Relaxed structures: P6/mmm ThIr5(0001) on F-43m AlSb(111)B

3 cells of ThIr5(0001) on 4 of AlSb(111)B, with [01-10] along [10-1]; the film is strained by −4.7% and −4.7% in the plane and +3.5% along its normal. The learned potential PET-MAD placed the film on the substrate, for up to three pairs of terminations. DFT then relaxed up to 6 Å on each side of the interface, with the rest of the substrate held and the rest of the film rigid, and the same atoms of each slab alone.

The interface (28 Al, 45 Ir, 28 Sb and 9 Th atoms), relaxed in r2SCAN+rVV10:
110
Lattice="8.7189 0 0 4.3594 7.5508 0 0 0 50.4" pbc="T T F"
Sb 10.894 6.284 6.885
Al 10.907 4.047 8.586
Al 8.963 7.416 8.583
Al 12.833 7.406 8.572
Sb 2.177 1.253 9.107
Al 6.552 3.776 9.512
Sb 6.549 1.225 9.807
Sb 4.342 5.051 9.808
Sb 8.759 5.056 9.807
Al 2.178 1.259 12.072
Al 6.54 1.268 12.444
Al 4.369 5.029 12.444
Al 8.71 5.028 12.444
Sb 4.359 2.517 13.223
Sb 8.719 2.517 13.223
Sb 6.539 6.292 13.223
Sb 10.899 6.292 13.223
Al 4.359 2.517 15.893
Al 8.719 2.517 15.893
Al 6.539 6.292 15.893
Al 10.899 6.292 15.893
Sb 0 0 16.783
Sb 4.359 0 16.783
Sb 2.18 3.775 16.783
Sb 6.539 3.775 16.783
Al 0 0 19.452
Al 4.359 0 19.452
Al 2.18 3.775 19.452
Al 6.539 3.775 19.452
Sb 2.18 1.258 20.342
Sb 6.539 1.258 20.342
Sb 4.359 5.034 20.342
Sb 8.719 5.034 20.342
Al 2.18 1.258 23.012
Al 6.539 1.258 23.012
Al 4.359 5.034 23.012
Al 8.719 5.034 23.012
Sb 4.359 2.517 23.902
Sb 8.719 2.517 23.902
Sb 6.539 6.292 23.902
Sb 10.899 6.292 23.902
Al 4.367 2.512 26.549
Al 8.705 2.527 26.545
Al 6.535 6.278 26.545
Al 10.872 6.307 26.648
Sb 0.061 0.037 27.465
Sb 4.266 0.041 27.514
Sb 2.182 3.703 27.472
Sb 6.529 3.776 27.539
Sb 9.185 5.342 30.028
Al 0.804 0.489 30.105
Sb 6.498 0.76 30.051
Al 2.197 2.845 30.105
Al 6.634 3.742 30.243
Sb 3.864 5.353 30.194
Al 3.548 0.469 30.261
Ir 10.798 4.5 32.002
Ir 9.439 7.125 32.034
Ir 12.401 7.312 32.019
Ir 9.58 2.035 32.112
Ir 3.679 2.223 32.069
Ir 6.449 7.039 32.069
Ir 6.524 2.194 32.206
Ir 5.251 4.539 32.178
Ir 7.911 4.661 32.183
Ir 6.54 0.41 34.227
Ir 2.251 2.977 34.246
Ir 9.505 5.46 34.224
Ir 0.748 0.395 34.256
Ir 5.062 2.931 34.298
Ir 6.542 5.483 34.305
Th 3.638 0.416 34.63
Th 8.041 2.932 34.714
Th 3.633 5.482 34.682
Ir 8.011 0.327 36.536
Ir 10.091 6.772 36.533
Ir 1.385 1.733 36.569
Ir 5.934 1.737 36.57
Ir 3.649 2.814 36.581
Ir 5.734 4.255 36.555
Ir 10.291 4.255 36.556
Ir 8.017 5.344 36.56
Ir 5.94 6.78 36.596
Th 3.663 0.426 38.558
Th 8.023 2.943 38.558
Th 3.663 5.46 38.558
Ir 0.757 0.432 38.858
Ir 6.564 0.428 38.858
Ir 2.205 2.945 38.858
Ir 5.116 2.949 38.858
Ir 6.564 5.462 38.858
Ir 9.476 5.466 38.858
Ir 6.327 1.966 41.025
Ir 9.727 1.963 41.027
Ir 3.665 2.39 41.024
Ir 5.368 4.48 41.027
Ir 10.687 4.483 41.025
Ir 8.025 4.907 41.024
Ir 6.327 7 41.025
Ir 9.727 6.997 41.027
Ir 12.384 7.424 41.024
Ir 0.756 0.425 43.21
Ir 6.575 0.431 43.21
Ir 2.215 2.947 43.21
Ir 5.116 2.942 43.21
Ir 6.575 5.465 43.21
Ir 9.475 5.459 43.21
Th 3.668 0.425 43.556
Th 8.028 2.942 43.556
Th 3.668 5.459 43.556

The strained slab of P6/mmm ThIr5(0001) alone (45 Ir and 9 Th atoms), relaxed in r2SCAN+rVV10:
54
Lattice="8.7189 0 0 4.3594 7.5508 0 0 0 25.6" pbc="T T F"
Ir 8.034 0.967 7.093
Ir 1.994 1.361 7.093
Ir 5.374 1.371 7.088
Ir 3.675 3.484 7.093
Ir 6.354 3.878 7.093
Ir 9.733 3.888 7.088
Ir 8.034 6.001 7.093
Ir 5.374 6.405 7.088
Ir 10.713 6.395 7.093
Ir 0.778 0.368 9.22
Ir 6.567 0.411 9.22
Ir 2.208 2.929 9.22
Ir 5.137 2.885 9.22
Ir 6.567 5.445 9.22
Ir 9.497 5.402 9.22
Th 3.68 0.394 9.493
Th 8.039 2.91 9.493
Th 3.68 5.427 9.493
Ir 8.031 0.254 11.494
Ir 1.377 1.714 11.49
Ir 5.966 1.713 11.484
Ir 3.672 2.771 11.494
Ir 5.736 4.231 11.49
Ir 10.326 4.23 11.484
Ir 8.031 5.288 11.494
Ir 5.966 6.747 11.484
Ir 10.096 6.747 11.49
Th 3.679 0.39 13.501
Th 8.039 2.906 13.501
Th 3.679 5.423 13.501
Ir 0.773 0.396 13.8
Ir 6.58 0.392 13.801
Ir 2.221 2.909 13.801
Ir 5.132 2.913 13.8
Ir 6.58 5.426 13.801
Ir 9.492 5.43 13.8
Ir 6.343 1.929 15.968
Ir 9.743 1.927 15.97
Ir 3.681 2.353 15.966
Ir 5.384 4.444 15.97
Ir 10.703 4.446 15.968
Ir 8.041 4.87 15.966
Ir 6.343 6.963 15.968
Ir 9.743 6.961 15.97
Ir 12.4 7.387 15.966
Ir 0.772 0.389 18.153
Ir 6.591 0.394 18.153
Ir 2.231 2.911 18.153
Ir 5.132 2.905 18.153
Ir 6.591 5.428 18.153
Ir 9.491 5.422 18.153
Th 3.684 0.389 18.499
Th 8.044 2.906 18.499
Th 3.684 5.423 18.499

The interface (28 Al, 45 Ir, 28 Sb and 9 Th atoms), relaxed in r2SCAN+rVV10:
110
Lattice="8.7189 0 0 4.3594 7.5508 0 0 0 50.4" pbc="T T F"
Sb 4.366 0.295 7.453
Al 8.725 2.696 7.495
Sb 2.45 3.615 7.451
Sb 6.287 3.62 7.453
Al 6.704 6.192 7.492
Al 10.739 6.187 7.499
Sb 4.363 7.543 7.586
Al 4.37 0.004 10.139
Al 2.187 3.78 10.137
Al 6.548 3.781 10.138
Al 0.009 0.005 10.294
Sb 2.207 1.273 11.103
Sb 6.532 1.274 11.102
Sb 4.367 5.019 11.102
Sb 8.728 5.04 11.079
Al 2.18 1.258 13.757
Al 6.539 1.258 13.757
Al 4.359 5.034 13.757
Al 8.719 5.034 13.757
Sb 4.359 2.517 14.646
Sb 8.719 2.517 14.646
Sb 6.539 6.292 14.646
Sb 10.899 6.292 14.646
Al 4.359 2.517 17.316
Al 8.719 2.517 17.316
Al 6.539 6.292 17.316
Al 10.899 6.292 17.316
Sb 0 0 18.206
Sb 4.359 0 18.206
Sb 2.18 3.775 18.206
Sb 6.539 3.775 18.206
Al 0 0 20.875
Al 4.359 0 20.875
Al 2.18 3.775 20.875
Al 6.539 3.775 20.875
Sb 2.18 1.258 21.765
Sb 6.539 1.258 21.765
Sb 4.359 5.034 21.765
Sb 8.719 5.034 21.765
Al 2.18 1.258 24.435
Al 6.539 1.258 24.435
Al 4.359 5.034 24.435
Al 8.719 5.034 24.435
Sb 4.34 2.518 25.213
Sb 6.55 6.247 25.262
Sb 8.73 2.509 25.435
Sb 10.906 6.333 25.428
Sb 6.583 4.54 27.729
Al 4.154 2.799 27.804
Al 11.165 6.82 28.114
Sb 4.639 0.514 29.143
Sb 11.075 4.342 29.127
Sb 8.883 0.665 29.201
Al 8.372 3.483 29.505
Al 6.661 6.423 29.548
Al 5.264 3.579 30.186
Ir 7.995 1.933 31.462
Ir 9.663 4.162 31.513
Ir 7.033 4.606 31.487
Ir 5.188 6.82 31.499
Ir 11.253 7.04 31.541
Ir 7.969 7.106 31.516
Ir 5.284 1.566 31.57
Ir 2.585 2.035 31.595
Ir 3.534 4.616 31.561
Ir 6.767 1.022 33.714
Ir 3.787 1.118 33.743
Ir 2.388 3.547 33.742
Ir 8.236 3.557 33.679
Ir 3.792 6.169 33.714
Ir 6.721 6.181 33.682
Th 0.926 1.087 34.077
Th 5.325 3.624 34.088
Th 9.624 6.106 34.076
Ir 5.281 0.982 35.972
Ir 7.378 2.384 35.995
Ir 9.643 3.498 35.997
Ir 3.015 4.906 35.973
Ir 7.534 4.898 35.968
Ir 5.278 6.022 36.001
Ir 7.376 7.425 35.995
Ir 3.203 2.398 36.055
Ir 11.893 7.416 36.056
Th 0.934 1.083 38.006
Th 5.293 3.6 38.006
Th 9.653 6.117 38.006
Ir 3.835 1.085 38.307
Ir 6.746 1.089 38.306
Ir 2.387 3.606 38.306
Ir 8.195 3.602 38.307
Ir 3.835 6.119 38.307
Ir 6.746 6.123 38.306
Ir 2.639 0.103 40.476
Ir 7.957 0.106 40.474
Ir 5.295 0.53 40.472
Ir 3.598 2.623 40.474
Ir 6.998 2.62 40.476
Ir 9.655 3.046 40.472
Ir 7.957 5.14 40.474
Ir 11.357 5.137 40.476
Ir 5.295 5.563 40.472
Ir 3.845 1.087 42.659
Ir 6.746 1.082 42.659
Ir 2.386 3.599 42.659
Ir 8.205 3.604 42.659
Ir 3.845 6.121 42.659
Ir 6.746 6.116 42.659
Th 0.939 1.082 43.005
Th 5.298 3.599 43.005
Th 9.658 6.116 43.005

The interface (28 Al, 45 Ir, 28 Sb and 9 Th atoms), relaxed in r2SCAN+rVV10:
110
Lattice="8.7189 0 0 4.3594 7.5508 0 0 0 50.4" pbc="T T F"
Sb 10.894 6.284 6.856
Al 12.833 7.406 8.542
Al 10.907 4.047 8.557
Al 8.963 7.416 8.554
Sb 2.177 1.253 9.078
Al 6.552 3.776 9.482
Sb 6.549 1.225 9.778
Sb 4.342 5.051 9.779
Sb 8.759 5.056 9.778
Al 2.178 1.259 12.042
Al 6.54 1.268 12.414
Al 4.369 5.029 12.415
Al 8.71 5.028 12.415
Sb 4.359 2.517 13.194
Sb 8.719 2.517 13.194
Sb 6.539 6.292 13.194
Sb 10.899 6.292 13.194
Al 4.359 2.517 15.864
Al 8.719 2.517 15.864
Al 6.539 6.292 15.864
Al 10.899 6.292 15.864
Sb 0 0 16.753
Sb 4.359 0 16.753
Sb 2.18 3.775 16.753
Sb 6.539 3.775 16.753
Al 0 0 19.423
Al 4.359 0 19.423
Al 2.18 3.775 19.423
Al 6.539 3.775 19.423
Sb 2.18 1.258 20.313
Sb 6.539 1.258 20.313
Sb 4.359 5.034 20.313
Sb 8.719 5.034 20.313
Al 2.18 1.258 22.982
Al 6.539 1.258 22.982
Al 4.359 5.034 22.982
Al 8.719 5.034 22.982
Sb 4.359 2.517 23.872
Sb 8.719 2.517 23.872
Sb 6.539 6.292 23.872
Sb 10.899 6.292 23.872
Al 4.242 2.45 26.507
Al 8.796 2.462 26.506
Al 6.53 6.387 26.506
Al 10.893 6.29 26.699
Sb 6.518 3.764 26.884
Sb 0.048 0.028 27.622
Sb 4.29 0.018 27.621
Sb 2.16 3.707 27.621
Al 6.576 3.797 29.423
Sb 6.534 1.248 30.206
Sb 4.349 5.035 30.206
Sb 8.781 5.071 30.205
Al 0.686 0.396 30.352
Al 3.68 0.407 30.355
Al 2.192 2.985 30.355
Ir 8.043 1.231 32.369
Ir 5.024 1.265 32.37
Ir 3.608 3.719 32.37
Ir 9.486 3.707 32.366
Ir 5.088 6.35 32.369
Ir 7.952 6.363 32.366
Th 10.887 6.286 32.603
Th 6.539 3.776 32.701
Th 2.177 1.258 32.984
Ir 6.537 1.493 34.737
Ir 4.179 2.412 34.695
Ir 8.898 2.409 34.699
Ir 10.899 4.054 34.66
Ir 4.561 4.914 34.736
Ir 8.522 4.92 34.73
Ir 6.536 6.501 34.7
Ir 8.96 7.412 34.66
Ir 12.84 7.413 34.655
Ir 5.073 1.248 36.929
Ir 7.988 1.239 36.924
Ir 3.616 3.769 36.929
Th 6.536 3.774 36.907
Ir 9.452 3.769 36.924
Ir 5.067 6.3 36.925
Ir 7.991 6.301 36.924
Th 2.171 1.254 36.962
Th 10.887 6.285 36.956
Ir 6.54 1.563 39.181
Ir 4.096 2.365 39.175
Ir 8.982 2.366 39.177
Ir 10.899 4.08 39.181
Ir 4.622 4.883 39.177
Ir 8.456 4.882 39.175
Ir 6.54 6.597 39.181
Ir 8.982 7.399 39.177
Ir 12.815 7.399 39.175
Th 2.182 1.256 41.204
Th 6.541 3.773 41.204
Th 10.901 6.29 41.204
Ir 5.082 1.26 41.467
Ir 7.994 1.258 41.466
Ir 3.635 3.774 41.466
Ir 9.442 3.776 41.467
Ir 5.083 6.293 41.467
Ir 7.994 6.291 41.466
Ir 0.475 0.271 43.596
Ir 3.89 0.271 43.591
Ir 6.542 0.706 43.592
Ir 4.835 2.788 43.596
Ir 8.249 2.788 43.591
Ir 2.183 3.223 43.592
Ir 3.89 5.305 43.591
Ir 9.194 5.305 43.596
Ir 6.542 5.739 43.592

The strained slab of P6/mmm ThIr5(0001) alone (45 Ir and 9 Th atoms), relaxed in r2SCAN+rVV10:
54
Lattice="8.7189 0 0 4.3594 7.5508 0 0 0 25.6" pbc="T T F"
Th 2.172 1.256 7.035
Th 6.532 3.773 7.035
Th 10.891 6.29 7.035
Ir 7.983 1.25 7.407
Ir 5.071 1.255 7.407
Ir 3.623 3.767 7.407
Ir 9.431 3.772 7.407
Ir 5.071 6.289 7.407
Ir 7.983 6.284 7.407
Ir 6.517 1.749 9.579
Ir 3.909 2.259 9.58
Ir 9.131 2.255 9.579
Ir 10.876 4.266 9.579
Ir 4.772 4.771 9.579
Ir 8.269 4.776 9.58
Ir 6.517 6.783 9.579
Ir 9.131 7.288 9.579
Ir 12.628 7.292 9.58
Ir 5.074 1.251 11.792
Ir 7.976 1.255 11.792
Ir 3.617 3.772 11.792
Ir 9.433 3.768 11.792
Ir 5.073 6.284 11.792
Ir 7.976 6.289 11.792
Th 2.161 1.25 11.959
Th 6.52 3.767 11.959
Th 10.88 6.284 11.959
Ir 6.531 1.56 14.073
Ir 4.087 2.362 14.068
Ir 8.973 2.363 14.07
Ir 10.89 4.077 14.073
Ir 4.613 4.88 14.07
Ir 8.446 4.879 14.068
Ir 6.531 6.594 14.073
Ir 8.973 7.396 14.07
Ir 12.806 7.396 14.068
Th 2.173 1.253 16.097
Th 6.532 3.77 16.097
Th 10.892 6.287 16.097
Ir 5.073 1.256 16.36
Ir 7.985 1.254 16.359
Ir 3.626 3.771 16.359
Ir 9.433 3.773 16.36
Ir 5.073 6.29 16.36
Ir 7.985 6.288 16.359
Ir 0.466 0.268 18.489
Ir 3.881 0.268 18.484
Ir 6.533 0.702 18.485
Ir 4.826 2.784 18.489
Ir 8.24 2.785 18.484
Ir 2.174 3.219 18.485
Ir 3.881 5.302 18.484
Ir 9.185 5.301 18.489
Ir 6.533 5.736 18.485
